Relaxed point defects in MgLi2Ga4Te8 (P1)

Each is one defect in a periodic cell, named by the atoms that it adds and removes. Nearby atoms may have rearranged, and its site needn't be the most stable one. Unless it was free, the lattice is the bulk crystal's, which may come from another functional.

One interstitial Ga atom (Ga17Li8Mg4Te32, charge +1), loosely relaxed in r2SCAN:
61
Lattice="0.0027 12.5899 0.0036 -12.5985 -0.0027 -0.0012 6.299 -6.2902 11.8377" pbc="T T T"
Ga -3.141 3.08 0.037
Mg -12.579 6.199 0.031
Li -6.215 0.044 0.098
Li -6.229 6.331 0.062
Ga -3.205 9.508 0.124
Te -11.033 1.675 1.483
Te -7.861 4.626 1.482
Te -11.002 7.999 1.518
Te -7.875 10.914 1.463
Te -4.537 1.581 1.636
Te -1.716 4.682 1.592
Te -4.601 7.904 1.605
Te -1.66 11.047 1.605
Ga -6.208 3.127 2.891
Ga -6.289 9.376 2.918
Li -9.457 -0.041 2.964
Ga -0.085 3.161 2.951
Li -9.412 6.285 3.004
Ga -0.053 9.494 2.984
Te -4.74 -1.506 4.22
Te -1.546 1.434 4.303
Te -4.767 4.882 4.267
Te -1.569 7.749 4.258
Te -7.716 1.565 4.377
Te 1.434 4.721 4.418
Te 1.488 -1.597 4.49
Te -7.781 7.902 4.484
Ga -6.228 -0.098 5.823
Li -9.451 3.199 5.839
Mg -3.141 3.205 5.785
Mg -3.202 9.399 5.843
Ga 0.007 0.04 5.906
Ga -6.246 6.32 5.897
Ga -0.008 6.371 5.868
Li -9.336 -3.062 6.051
Te -1.566 -1.491 7.42
Te -4.703 1.495 7.38
Te 1.598 1.474 7.429
Te -7.85 4.884 7.405
Te -1.559 4.864 7.415
Te 1.561 7.808 7.388
Te -4.841 7.861 7.518
Te -7.669 -1.461 7.572
Ga -7.595 1.982 7.628
Li -0.039 -3.221 8.905
Ga 3.11 -0.112 8.946
Ga -3.165 -0.006 8.925
Li 0.007 3.14 8.898
Ga -3.219 6.328 8.894
Ga 3.141 6.337 8.901
Te 4.68 -4.558 10.192
Te -4.7 -1.715 10.21
Te -4.735 4.571 10.159
Te -1.687 -4.773 10.408
Te 1.61 -1.662 10.404
Te -1.671 1.561 10.385
Te 1.671 4.744 10.373
Te 4.565 1.584 10.464
Mg -6.348 6.276 11.723
Ga -3.14 -3.107 11.818
Ga -3.168 3.209 11.788

One interstitial Ga atom (Ga17Li8Mg4Te32, charge +2, atomic moments summing to 0.6 μB), relaxed in r2SCAN:
61
Lattice="0.0027 12.5899 0.0036 -12.5985 -0.0027 -0.0012 6.299 -6.2902 11.8377" pbc="T T T"
Li -6.172 6.315 0.121
Te -4.774 1.715 1.424
Te -1.492 10.86 1.435
Te -10.988 1.67 1.525
Te -7.868 4.652 1.514
Te -10.983 7.909 1.509
Te -7.858 10.889 1.5
Te -1.706 4.681 1.618
Te -4.51 7.888 1.657
Ga -3.197 -0.026 2.878
Ga 0.007 3.219 2.932
Ga -6.282 9.323 2.889
Li -9.411 -0.043 3.008
Ga -6.303 3.191 3.039
Li -9.425 6.255 3.044
Ga 0.034 9.373 3.038
Te -4.746 4.873 4.315
Te -1.531 7.686 4.297
Te -4.858 -1.583 4.488
Te 1.499 -1.612 4.478
Te -7.749 1.556 4.471
Te -1.476 1.558 4.465
Te 1.504 4.664 4.507
Te -7.755 7.865 4.478
Ga 0.037 6.319 5.921
Mg -3.113 9.307 5.947
Li -9.332 -3.101 6.013
Ga 0.044 -0.065 5.988
Li -9.352 3.148 6.025
Mg -3.26 3.208 5.971
Ga -6.288 6.261 5.967
Ga -6.325 0.051 6.067
Te 1.6 1.438 7.425
Te 1.635 7.751 7.404
Te -1.567 -1.505 7.482
Te -7.68 4.717 7.533
Te -1.544 4.847 7.469
Te -4.844 7.832 7.542
Te -7.698 -1.549 7.568
Te -4.819 1.566 7.585
Ga 3.245 6.224 8.834
Li 0.066 -3.221 8.939
Ga 3.216 -0.062 8.888
Li 0.021 3.094 8.918
Ga -3.208 6.326 8.923
Ga -3.198 0.018 8.954
Te 4.703 -4.605 10.189
Te -4.71 -1.724 10.227
Te 4.684 1.693 10.215
Te -4.68 4.552 10.212
Te -1.683 -4.737 10.403
Te 1.702 -1.584 10.401
Te -1.636 1.52 10.422
Te 1.705 4.727 10.359
Mg -6.242 6.332 11.69
Ga 3.246 -3.156 11.804
Ga -3.132 -3.083 11.832
Mg 6.233 -0.041 11.775
Ga 3.095 3.055 11.794
Ga -3.131 3.157 11.821
Li -0.008 6.234 11.819

Te in place of one Li atom (Ga16Li7Mg4Te33, charge +1), relaxed in r2SCAN:
60
Lattice="0.0027 12.5899 0.0036 -12.5985 -0.0027 -0.0012 6.299 -6.2902 11.8377" pbc="T T T"
Ga -3.006 3.203 0.014
Ga -9.629 3.278 0.03
Li -6.214 6.344 0.09
Ga -9.487 9.431 0.051
Ga -3.07 9.315 0.186
Te -7.852 10.843 1.441
Te -11.04 1.656 1.548
Te -7.855 4.57 1.451
Te -1.645 4.748 1.643
Te -11.086 7.955 1.557
Te -4.382 1.657 1.694
Te -4.583 7.864 1.68
Te -1.695 11 1.661
Li -9.404 -0.119 2.944
Ga -6.327 3.074 2.996
Ga -0.045 3.192 3.02
Li -9.453 6.219 2.956
Ga -6.289 9.393 2.953
Ga -0.069 9.475 3.049
Te -4.771 4.795 4.242
Te -4.799 -1.473 4.314
Te -1.572 1.485 4.322
Te -1.567 7.731 4.346
Te -7.802 7.829 4.405
Te 1.464 -1.576 4.498
Te -7.798 1.502 4.453
Te 1.494 4.68 4.513
Ga -6.333 6.222 5.849
Ga -0.034 0.044 5.924
Mg -3.231 3.124 5.892
Ga 0.006 6.326 5.911
Mg -3.236 9.406 5.89
Li -9.351 -3.114 5.953
Ga -6.296 -0.065 5.96
Li -9.38 3.128 6.009
Te -1.58 -1.471 7.44
Te 1.55 1.474 7.447
Te 1.637 7.744 7.379
Te -4.946 7.805 7.434
Te -7.751 -1.544 7.537
Te -4.866 1.539 7.513
Te -7.672 4.695 7.467
Te -1.597 4.839 7.456
Ga -3.359 6.267 8.838
Ga 3.343 6.283 8.764
Li 0.154 -3.161 8.904
Ga -3.247 0.013 8.901
Ga 3.202 -0.026 8.873
Li -0.078 3.094 8.976
Te -2.02 -4.41 10.069
Te 4.732 -4.592 10.225
Te -4.84 -1.658 10.206
Te 4.659 1.753 10.214
Te -4.741 4.547 10.259
Te 1.895 4.626 10.3
Te 1.722 -1.55 10.425
Te -1.737 1.492 10.44
Te 0.509 -5.626 11.284
Mg 6.2 0.045 11.779
Mg 6.24 6.244 11.806

Te in place of one Li atom (Ga16Li7Mg4Te33, charge +3), relaxed in r2SCAN:
60
Lattice="0.0027 12.5899 0.0036 -12.5985 -0.0027 -0.0012 6.299 -6.2902 11.8377" pbc="T T T"
Ga -9.566 3.297 0.062
Li -6.223 6.351 0.083
Ga -3.003 9.311 0.177
Te -11.067 1.699 1.51
Te -7.824 4.603 1.476
Te -11.041 7.982 1.493
Te -1.753 4.693 1.627
Te -4.553 7.853 1.637
Te -1.683 11.024 1.646
Te -4.483 1.602 1.664
Te -7.969 10.764 1.652
Li -9.509 0.066 3.022
Ga -6.337 3.107 3.041
Ga -0.077 3.208 3.009
Li -9.419 6.276 2.956
Ga -0.049 9.48 3.005
Ga -6.081 9.34 3.09
Te -4.731 -1.396 4.325
Te -1.569 1.469 4.303
Te -4.766 4.816 4.278
Te -1.552 7.726 4.276
Te -7.765 7.884 4.449
Te 1.486 -1.599 4.478
Te -7.784 1.529 4.496
Te 1.492 4.714 4.456
Mg -3.182 9.404 5.842
Ga -0.013 0.029 5.894
Mg -3.212 3.116 5.888
Ga -6.313 6.236 5.909
Ga 0.014 6.346 5.864
Li -9.345 -3.08 6.007
Ga -6.289 -0.048 5.995
Li -9.397 3.181 5.982
Te -1.596 -1.465 7.422
Te 1.588 1.458 7.392
Te -1.56 4.848 7.414
Te 1.573 7.801 7.387
Te -4.868 1.572 7.525
Te -7.737 4.745 7.515
Te -4.893 7.86 7.451
Te -7.698 -1.554 7.571
Ga 3.22 -0.026 8.849
Ga -3.291 6.289 8.778
Ga 3.287 6.391 8.75
Li 0.098 -3.068 8.852
Ga -3.249 0.031 8.871
Li -0.049 3.066 8.863
Te 4.73 -4.565 10.196
Te -1.857 -4.529 10.199
Te -4.763 -1.706 10.186
Te 4.692 1.739 10.198
Te -4.745 4.604 10.175
Te 1.892 4.578 10.267
Te 1.69 -1.524 10.389
Te -1.687 1.514 10.384
Ga -3.234 3.127 11.704
Ga 3.227 -3.114 11.759
Mg 6.192 -0.034 11.763
Te 0.039 6.283 11.826
Mg 6.234 6.265 11.783

Te in place of one Li atom (Ga16Li7Mg4Te33, charge -1), loosely relaxed in r2SCAN:
60
Lattice="0.0027 12.5899 0.0036 -12.5985 -0.0027 -0.0012 6.299 -6.2902 11.8377" pbc="T T T"
Ga -3.18 2.996 0.01
Ga -9.362 3.263 0.035
Ga -3.099 9.424 0.008
Mg 0.056 6.073 0.175
Li -6.262 6.259 0.269
Te -11.411 8.756 0.865
Te -11.032 1.665 1.457
Te -7.718 11.015 1.538
Te -4.515 1.455 1.611
Te -1.786 4.563 1.601
Te -4.525 7.946 1.609
Te -1.856 11.215 1.552
Te -7.905 4.583 1.742
Te -10.877 6.481 2.42
Ga -6.152 3.032 2.884
Ga -0.139 9.764 2.94
Li -9.401 0.044 2.98
Ga -0.154 3.041 2.964
Ga -6.18 9.392 3.006
Te -1.439 7.798 4.175
Te -4.701 4.808 4.294
Te -7.726 7.762 4.314
Te -4.755 -1.424 4.353
Te -1.596 1.347 4.371
Te 1.527 -1.537 4.472
Te -7.673 1.538 4.477
Te 1.387 4.413 4.608
Ga 0.043 6.328 5.819
Mg -3.083 9.448 5.773
Mg -3.19 3.128 5.891
Ga -6.226 6.3 5.869
Li -9.26 9.416 5.878
Ga -6.29 -0.059 6.023
Ga 0.057 0.056 5.951
Li -9.19 3.112 6.057
Te 1.655 7.747 7.314
Te 1.663 1.466 7.449
Te -1.547 4.9 7.404
Te -4.794 7.973 7.381
Te -1.531 -1.447 7.459
Te -7.605 4.781 7.516
Te -7.751 -1.575 7.562
Te -4.82 1.558 7.556
Ga 3.256 6.24 8.793
Ga -3.129 6.548 8.786
Li 0.09 -3.188 8.854
Ga -3.185 0.065 8.947
Li 0.017 3.114 8.86
Ga 3.18 -0.097 8.955
Te -4.539 4.787 10.072
Te 4.681 -4.587 10.151
Te -4.651 -1.724 10.207
Te 4.701 1.541 10.337
Te 1.737 4.686 10.278
Te -1.591 -4.666 10.403
Te 1.627 -1.623 10.446
Te -1.598 1.556 10.446
Ga -2.905 3.471 11.686
Mg -6.344 6.275 11.697
Li 0.162 -6.27 11.816

Te in place of one Li atom (Ga16Li7Mg4Te33, charge -3), relaxed in r2SCAN:
60
Lattice="0.0027 12.5899 0.0036 -12.5985 -0.0027 -0.0012 6.299 -6.2902 11.8377" pbc="T T T"
Ga -3.145 9.331 0.011
Ga -3.284 2.922 0.083
Te -7.749 10.972 1.225
Te -10.998 1.62 1.421
Te -7.889 4.534 1.37
Te -1.643 4.584 1.538
Te -11.014 7.968 1.458
Te -4.615 7.835 1.6
Te -1.694 10.97 1.631
Li -9.332 -0.096 2.846
Ga -6.348 9.393 2.824
Te -4.055 1.859 2.915
Li -9.433 6.225 2.863
Ga -6.267 3.144 2.991
Ga 0.014 3.127 2.952
Ga -0.004 9.488 2.985
Te -4.829 -1.57 4.265
Te -1.536 7.764 4.289
Te -8.013 8 4.338
Te -7.852 1.555 4.431
Te 1.49 4.747 4.419
Te -5.036 5.096 4.384
Te 1.661 -1.683 4.458
Te -1.254 1.379 4.455
Mg -3.4 3.048 5.412
Ga -6.302 -0.045 5.842
Li -9.378 3.224 5.921
Ga -0.059 6.292 5.914
Ga -6.554 6.478 5.905
Mg -3.204 9.408 5.879
Ga 0.28 -0.036 5.977
Li 3.181 -3.162 6.158
Te -1.796 4.752 7.225
Te -1.444 -1.539 7.441
Te -4.774 1.511 7.359
Te 1.666 1.603 7.447
Te -5.023 7.966 7.443
Te -7.728 -1.466 7.482
Te -7.809 4.811 7.475
Te 1.513 7.682 7.478
Ga -3.525 6.235 8.699
Ga -3.139 0.027 8.785
Ga 3.339 0.15 8.859
Li -0.039 3.257 8.864
Ga 3.152 6.184 8.974
Li 0.163 -3.25 9.239
Te -1.909 -4.915 10.106
Te -4.694 -1.643 10.146
Te -4.857 4.444 10.134
Te 4.686 -4.651 10.228
Te 1.913 -1.397 10.299
Te -1.657 1.555 10.322
Te 4.845 1.785 10.254
Te 1.671 4.688 10.507
Te 0.751 -4.544 11.633
Ga -3.151 -3.196 11.639
Ga -3.15 3.215 11.747
Mg 6.216 6.199 11.747
Mg 6.248 -0.072 11.771
Li 0.109 -0.034 11.805

Te in place of one Li atom (Ga16Li7Mg4Te33, charge +2, atomic moments summing to 0.6 μB), relaxed in r2SCAN:
60
Lattice="0.0027 12.5899 0.0036 -12.5985 -0.0027 -0.0012 6.299 -6.2902 11.8377" pbc="T T T"
Ga -9.622 3.284 0.047
Li -6.218 6.338 0.061
Ga -2.988 9.255 0.192
Te -7.848 4.589 1.45
Te -11.087 1.698 1.544
Te -11.041 7.979 1.531
Te -7.937 10.866 1.518
Te -1.704 4.736 1.634
Te -4.589 7.856 1.65
Te -4.397 1.643 1.707
Te -1.682 10.988 1.664
Li -9.49 0.012 2.985
Ga -6.338 3.103 3.01
Ga -0.081 3.218 3.036
Li -9.43 6.248 2.962
Ga -6.205 9.41 2.968
Ga -0.044 9.472 3.043
Te -4.758 4.804 4.247
Te -4.774 -1.413 4.289
Te -1.563 1.475 4.335
Te -1.551 7.73 4.323
Te -7.784 7.88 4.403
Te 1.491 -1.596 4.507
Te -7.794 1.528 4.466
Te 1.483 4.715 4.499
Ga -6.309 6.253 5.847
Mg -3.219 9.422 5.839
Ga -0.006 0.036 5.923
Mg -3.227 3.119 5.899
Ga 0.003 6.342 5.921
Li -9.367 -3.134 6.006
Ga -6.302 -0.057 5.961
Li -9.393 3.164 5.987
Te -1.607 -1.457 7.421
Te 1.587 1.46 7.43
Te -4.917 7.844 7.424
Te -7.723 -1.564 7.532
Te -4.888 1.558 7.512
Te -7.69 4.739 7.455
Te -1.594 4.846 7.452
Te 1.575 7.766 7.459
Ga -3.348 6.286 8.815
Ga 3.332 6.319 8.766
Li 0.026 -3.11 8.903
Ga 3.225 -0.05 8.86
Ga -3.261 0.035 8.878
Li -0.057 3.079 8.917
Te 4.74 -4.586 10.214
Te -1.966 -4.517 10.205
Te -4.804 -1.682 10.184
Te 4.714 1.704 10.204
Te -4.778 4.566 10.2
Te 1.973 4.52 10.28
Te 1.704 -1.564 10.394
Te -1.717 1.513 10.402
Te 0.396 -5.979 11.52
Ga 3.27 -3.1 11.807
Mg 6.231 -0.009 11.789
Ga -3.212 3.155 11.774
Mg 6.232 6.247 11.807

Te in place of one Li atom (Ga16Li7Mg4Te33, charge -2, atomic moments summing to 0.6 μB), relaxed in r2SCAN:
60
Lattice="0.0027 12.5899 0.0036 -12.5985 -0.0027 -0.0012 6.299 -6.2902 11.8377" pbc="T T T"
Ga -9.368 3.276 0.081
Mg 0.103 6.207 0.217
Li -6.23 6.203 0.292
Te -11.392 8.866 0.861
Te -11.022 1.659 1.487
Te -7.703 10.99 1.48
Te -1.916 11.253 1.539
Te -4.507 1.488 1.599
Te -1.741 4.584 1.568
Te -4.511 7.956 1.59
Te -7.936 4.617 1.794
Te -10.871 6.608 2.472
Ga -6.166 3.041 2.887
Ga -0.28 9.624 2.945
Li -9.402 -0.042 2.971
Ga -0.14 3.066 2.974
Ga -6.168 9.424 2.969
Te -4.698 4.804 4.307
Te -1.612 7.684 4.302
Te -7.692 7.793 4.311
Te 1.462 -1.597 4.431
Te -4.744 -1.415 4.356
Te -1.593 1.367 4.376
Te -7.674 1.513 4.469
Te 1.371 4.445 4.629
Li -9.295 9.429 5.842
Mg -3.146 9.432 5.819
Ga 0.076 0.027 5.915
Mg -3.186 3.132 5.92
Ga -6.22 6.313 5.876
Ga -0.014 6.312 5.872
Ga -6.283 -0.064 6.029
Li -9.204 3.123 5.987
Te 1.642 7.756 7.311
Te -1.515 -1.489 7.423
Te 1.693 1.456 7.391
Te -4.84 7.979 7.441
Te -7.644 4.777 7.464
Te -1.57 4.889 7.477
Te -7.758 -1.584 7.552
Te -4.787 1.529 7.577
Li 0.078 3.105 8.795
Ga 3.261 6.253 8.783
Ga -3.159 6.562 8.84
Li 0.098 -3.188 8.861
Ga 3.189 -0.078 8.939
Ga -3.11 0.03 8.941
Te 4.707 -4.595 10.148
Te -4.572 4.818 10.09
Te 1.719 4.701 10.247
Te -4.634 -1.668 10.267
Te -1.408 1.444 10.347
Te 4.695 1.571 10.32
Te -1.594 -4.635 10.428
Te 1.644 -1.614 10.436
Ga -2.837 3.33 11.588
Mg -6.341 6.251 11.732
Li 0.17 -6.261 11.82
Ga 3.149 -3.281 11.825
Ga 3.192 3.172 11.829

Te in place of one Mg atom (Ga16Li8Mg3Te33, charge +2), loosely relaxed in r2SCAN:
60
Lattice="0.0027 12.5899 0.0036 -12.5985 -0.0027 -0.0012 6.299 -6.2902 11.8377" pbc="T T T"
Li -6.205 0.06 0.079
Ga -3.206 3.195 0.094
Li -6.216 6.306 0.121
Te -7.891 4.571 1.522
Te -11.044 7.996 1.483
Te -7.822 10.901 1.456
Te -4.551 1.594 1.624
Te -10.943 1.821 1.604
Te -1.706 4.759 1.597
Te -4.525 7.909 1.626
Te -1.85 10.922 1.716
Ga -6.233 9.391 2.944
Li -9.374 -0.087 2.998
Ga -6.232 3.076 2.968
Li -9.451 6.289 2.978
Ga -0.023 9.453 3.034
Ga -0.151 3.262 3.06
Te -4.767 -1.447 4.285
Te -1.579 1.437 4.287
Te -4.786 4.867 4.27
Te -1.558 7.731 4.296
Te -7.767 7.877 4.435
Te 1.473 -1.57 4.469
Te -7.759 1.557 4.475
Te 1.489 4.703 4.494
Mg -3.245 3.127 5.821
Mg -3.214 9.419 5.849
Ga -0.005 0.066 5.906
Ga -6.302 6.267 5.913
Ga 0.007 6.349 5.906
Li -9.368 -3.101 5.961
Ga -6.291 -0.067 5.954
Li -9.351 3.178 6.009
Te -1.574 -1.468 7.405
Te 1.592 1.478 7.408
Te -1.59 4.824 7.397
Te 1.592 7.797 7.398
Te -4.842 1.544 7.498
Te -7.687 4.757 7.528
Te -4.873 7.864 7.49
Te -7.74 -1.576 7.555
Ga 3.206 6.245 8.785
Ga -3.203 6.367 8.814
Li -0.006 -3.171 8.907
Ga -3.199 0.034 8.864
Ga 3.198 -0.035 8.854
Li 0.021 3.141 8.912
Te 4.625 -4.412 10.136
Te -4.605 4.427 10.052
Te -4.728 -1.694 10.164
Te 4.687 1.721 10.179
Te -1.689 -4.778 10.379
Te 1.67 -1.565 10.359
Te -1.649 1.51 10.382
Te 1.699 4.787 10.358
Ga -3.103 -3.03 11.699
Mg 6.236 -0.008 11.745
Ga -3.084 3.141 11.828
Ga 3.091 3.072 11.761
Te 6.239 6.276 11.813

Te in place of one Mg atom (Ga16Li8Mg3Te33, charge +1, atomic moments summing to 0.6 μB), loosely relaxed in r2SCAN:
60
Lattice="0.0027 12.5899 0.0036 -12.5985 -0.0027 -0.0012 6.299 -6.2902 11.8377" pbc="T T T"
Li -6.205 0.07 0.097
Ga -3.213 3.23 0.098
Li -6.236 6.278 0.123
Te -11.049 1.708 1.47
Te -7.881 4.592 1.531
Te -11.019 8.005 1.474
Te -7.813 10.905 1.493
Te -4.559 1.631 1.638
Te -1.691 4.765 1.613
Te -4.596 7.853 1.629
Te -1.869 10.91 1.746
Li -9.427 -0.008 2.928
Ga -6.245 3.102 2.986
Ga -0.064 3.206 2.963
Li -9.434 6.3 2.993
Ga -6.239 9.374 2.965
Ga 0.001 9.467 3.027
Te -4.765 -1.465 4.29
Te -1.551 1.461 4.285
Te -4.782 4.865 4.319
Te -1.543 7.744 4.283
Te 1.498 -1.548 4.459
Te -7.764 1.554 4.467
Te 1.508 4.688 4.458
Te -7.766 7.882 4.486
Mg -3.217 3.123 5.845
Ga -6.293 -0.069 5.941
Ga 0.008 0.082 5.894
Ga 0.021 6.326 5.86
Mg -3.191 9.42 5.858
Li -9.374 -3.079 5.987
Li -9.319 3.206 6.016
Ga -6.282 6.284 5.962
Te -1.56 -1.454 7.401
Te 1.608 1.499 7.399
Te -1.565 4.847 7.391
Te 1.55 7.807 7.368
Te -4.842 1.53 7.485
Te -4.833 7.876 7.527
Te -7.726 -1.561 7.563
Te -7.698 4.812 7.585
Ga 3.169 6.327 8.813
Li -0.008 -3.158 8.918
Ga -3.192 0.04 8.876
Ga 3.203 -0.02 8.856
Li 0.043 3.165 8.914
Ga -3.145 6.387 8.857
Te -4.459 4.374 10.002
Te 4.568 -4.372 10.139
Te -4.699 -1.675 10.201
Te 4.666 1.737 10.217
Te -1.672 -4.732 10.423
Te 1.654 -1.527 10.36
Te -1.592 1.487 10.377
Te 1.704 4.799 10.39
Te 5.908 5.89 11.433
Ga -3.167 -3.071 11.812
Mg 6.235 -0.004 11.751
Ga -3.017 3.134 11.824
Ga 3.06 3.057 11.837

Te in place of one Ga atom (Ga15Li8Mg4Te33, charge +3), loosely relaxed in r2SCAN:
60
Lattice="0.0027 12.5899 0.0036 -12.5985 -0.0027 -0.0012 6.299 -6.2902 11.8377" pbc="T T T"
Li -6.242 0.028 0.116
Te -3.113 3.065 0.126
Li -6.225 6.365 0.19
Te -7.988 10.958 1.333
Te -10.922 7.971 1.411
Te -11.086 1.742 1.459
Te -7.669 4.378 1.479
Te -4.549 7.992 1.65
Te -1.654 11.005 1.574
Te -1.669 4.941 1.816
Te -4.761 0.926 2.373
Ga -6.409 9.441 2.718
Li -9.275 6.202 2.849
Ga 0.039 9.455 2.847
Li -9.516 -0.004 2.958
Ga 0.05 3.241 3.083
Ga -6.446 2.857 3.278
Te -1.457 7.625 4.092
Te -5.083 -1.21 4.164
Te -1.458 1.501 4.334
Te -4.884 4.73 4.305
Te 1.497 -1.657 4.437
Te -7.769 7.939 4.377
Te 1.635 4.743 4.509
Te -8.148 1.604 4.753
Mg -3.109 9.427 5.548
Ga 0.057 6.335 5.845
Ga 0.04 -0.024 5.866
Mg -3.195 3.128 5.858
Ga -6.278 6.363 5.856
Li -9.325 -3.081 5.986
Ga -6.478 0.126 6.083
Li 3.11 3.32 6.402
Te -1.65 -1.501 7.281
Te -4.748 7.964 7.302
Te -1.548 4.865 7.356
Te 1.536 7.863 7.356
Te 1.531 1.321 7.545
Te -4.857 1.601 7.52
Te -7.626 -1.619 7.601
Te -7.628 4.971 7.64
Ga -3.251 -0.01 8.831
Ga 3.398 0.01 8.847
Ga 3.012 6.263 8.784
Ga -3.165 6.413 8.782
Li -0.065 -3.112 8.881
Li -0.033 3.129 8.892
Te 4.703 -4.647 10.042
Te -4.695 4.65 10.063
Te -4.697 -1.744 10.21
Te 4.752 1.784 10.218
Te 1.749 -1.447 10.328
Te -1.664 1.47 10.325
Te -1.653 -4.745 10.364
Te 1.639 4.733 10.378
Ga -3.164 3.183 11.621
Mg -6.283 0.019 11.729
Mg -6.302 6.233 11.742
Ga -3.119 -3.119 11.798
Ga 3.174 3.16 11.839

Te in place of one Ga atom (Ga15Li8Mg4Te33, charge +1), relaxed in r2SCAN:
60
Lattice="0.0027 12.5899 0.0036 -12.5985 -0.0027 -0.0012 6.299 -6.2902 11.8377" pbc="T T T"
Te -3.199 3.104 0.024
Ga -3.152 9.417 0.03
Li -6.241 0.026 0.072
Li -6.265 6.397 0.135
Te -11.063 1.71 1.484
Te -7.834 4.581 1.487
Te -11.016 7.988 1.493
Te -7.859 10.893 1.468
Te -4.552 7.905 1.626
Te -1.694 11.007 1.585
Te -1.655 4.88 1.801
Te -4.665 1.437 1.889
Li -9.468 -0.045 2.943
Ga -6.247 9.395 2.937
Ga -0.027 3.189 3.04
Li -9.401 6.284 2.957
Ga -0.057 9.489 2.961
Ga -6.338 3.092 3.067
Te -4.799 -1.433 4.29
Te -1.553 1.463 4.305
Te -4.796 4.84 4.304
Te -1.536 7.741 4.297
Te 1.471 -1.606 4.47
Te -7.858 1.529 4.497
Te 1.506 4.741 4.469
Te -7.761 7.879 4.458
Mg -3.232 9.418 5.821
Ga -0.002 0.037 5.884
Mg -3.219 3.131 5.865
Ga -6.309 6.258 5.938
Ga 0.017 6.352 5.91
Li -9.367 -3.105 5.986
Ga -6.309 -0.03 5.952
Li -9.389 3.216 5.965
Te -1.613 -1.457 7.384
Te 1.561 1.524 7.361
Te -1.575 4.845 7.414
Te 1.633 7.747 7.413
Te -7.728 -1.534 7.532
Te -4.856 1.557 7.501
Te -7.684 4.668 7.471
Te -4.845 7.845 7.494
Li -0.017 -3.188 8.837
Ga 3.25 0.073 8.77
Ga 3.25 6.162 8.789
Ga -3.229 0.039 8.883
Li 0.014 3.155 8.924
Ga -3.201 6.341 8.891
Te 4.884 -4.716 9.979
Te -4.725 -1.7 10.212
Te 1.52 -1.331 10.175
Te 4.684 1.736 10.226
Te -4.683 4.584 10.189
Te -1.677 -4.729 10.39
Te -1.671 1.537 10.372
Te 1.71 4.753 10.378
Ga -3.157 -3.088 11.809
Mg 6.253 0.009 11.763
Ga -3.138 3.184 11.786
Mg -6.324 6.219 11.761

Te in place of one Ga atom (Ga15Li8Mg4Te33, charge +2, atomic moments summing to 0.6 μB), relaxed in r2SCAN:
60
Lattice="0.0027 12.5899 0.0036 -12.5985 -0.0027 -0.0012 6.299 -6.2902 11.8377" pbc="T T T"
Ga -3.135 9.431 0.024
Li -6.233 0.032 0.071
Te -3.19 3.067 0.097
Li -6.242 6.393 0.164
Te -7.9 10.927 1.417
Te -11.085 1.726 1.471
Te -7.767 4.506 1.467
Te -10.978 7.988 1.472
Te -4.547 7.948 1.638
Te -1.671 11.014 1.575
Te -1.687 4.9 1.826
Te -4.636 1.278 2.021
Li -9.496 -0.031 2.94
Li -9.341 6.259 2.9
Ga -6.291 9.442 2.866
Ga -0.022 9.481 2.92
Ga -6.359 3.005 3.12
Ga -0.005 3.202 3.068
Te -4.869 -1.322 4.218
Te -1.518 7.705 4.219
Te -1.514 1.473 4.339
Te -4.827 4.797 4.306
Te -7.758 7.911 4.417
Te 1.478 -1.625 4.467
Te 1.556 4.748 4.472
Te -7.948 1.551 4.572
Mg -3.231 9.438 5.713
Ga 0.01 -0.002 5.898
Mg -3.212 3.132 5.874
Ga -6.311 6.295 5.899
Ga 0.03 6.348 5.878
Li -9.343 -3.096 5.978
Ga -6.356 0.021 5.981
Li 3.157 3.231 6.116
Te -1.633 -1.493 7.361
Te -1.565 4.859 7.391
Te 1.603 7.789 7.381
Te -4.838 7.885 7.436
Te -7.684 -1.566 7.548
Te 1.545 1.429 7.46
Te -4.862 1.575 7.508
Te -7.671 4.769 7.526
Ga 3.329 0.041 8.81
Ga 3.155 6.194 8.78
Ga -3.2 6.366 8.846
Li -0.033 -3.184 8.856
Ga -3.244 0.02 8.866
Li -0.019 3.152 8.922
Te 4.793 -4.663 10.011
Te -4.692 4.601 10.135
Te -4.723 -1.714 10.218
Te 4.719 1.747 10.238
Te 1.632 -1.404 10.253
Te -1.682 -4.741 10.379
Te -1.676 1.51 10.36
Te 1.688 4.742 10.377
Ga -3.148 3.192 11.73
Mg -6.311 6.225 11.744
Ga -3.15 -3.101 11.801
Mg -6.319 0.011 11.771

Li in place of one Te atom (Ga16Li9Mg4Te31, charge +1), loosely relaxed in r2SCAN:
60
Lattice="0.0027 12.5899 0.0036 -12.5985 -0.0027 -0.0012 6.299 -6.2902 11.8377" pbc="T T T"
Li -6.307 6.312 0.028
Ga -3.017 9.349 0.015
Li -6.172 12.506 0.064
Mg 0.012 5.987 0.243
Te -7.838 4.571 1.442
Te -11.099 1.815 1.503
Te -4.626 7.889 1.497
Te -7.846 10.859 1.505
Te -4.487 1.566 1.605
Te -10.978 7.931 1.563
Te -1.651 10.971 1.588
Ga -0.276 3.784 2.505
Li -2.918 6.064 2.814
Li -9.5 0 2.883
Ga -6.276 3.046 2.878
Li -9.353 6.22 3.05
Ga -6.22 9.38 2.987
Ga 0.02 9.509 2.969
Te -1.465 1.657 4.099
Te -4.736 -1.446 4.259
Te -7.762 1.519 4.387
Te -4.763 4.687 4.355
Te 1.484 4.683 4.411
Te -1.458 7.818 4.4
Te 1.501 -1.558 4.482
Te -7.69 7.817 4.49
Ga 0.018 0.228 5.747
Mg -3.217 -3.117 5.898
Ga -6.277 -0.048 5.903
Mg -3.11 2.988 5.878
Li -9.33 3.202 5.891
Ga 0.108 6.261 5.905
Li -9.367 -3.151 5.967
Ga -6.229 6.235 5.984
Te -1.593 -1.308 7.325
Te 1.676 1.499 7.38
Te -1.53 4.787 7.413
Te 1.622 7.726 7.435
Te -7.674 -1.6 7.467
Te -4.888 1.56 7.495
Te -7.649 4.657 7.506
Te -4.778 7.808 7.533
Li -0.055 -3.116 8.762
Ga 3.296 -0.064 8.776
Ga 3.264 6.162 8.785
Ga -3.266 0.054 8.887
Li 0.071 3.093 8.912
Ga -3.133 6.28 8.911
Te 4.684 -4.605 10.13
Te -4.686 -1.738 10.246
Te -4.687 4.604 10.239
Te 1.634 -1.514 10.286
Te -1.583 -4.772 10.359
Te 4.78 1.429 10.417
Te -1.7 1.554 10.358
Te 1.805 4.646 10.363
Ga 2.702 -3.545 11.39
Mg -6.314 -6.274 11.805
Ga -3.122 -3.205 11.787
Ga -3.151 3.165 11.821
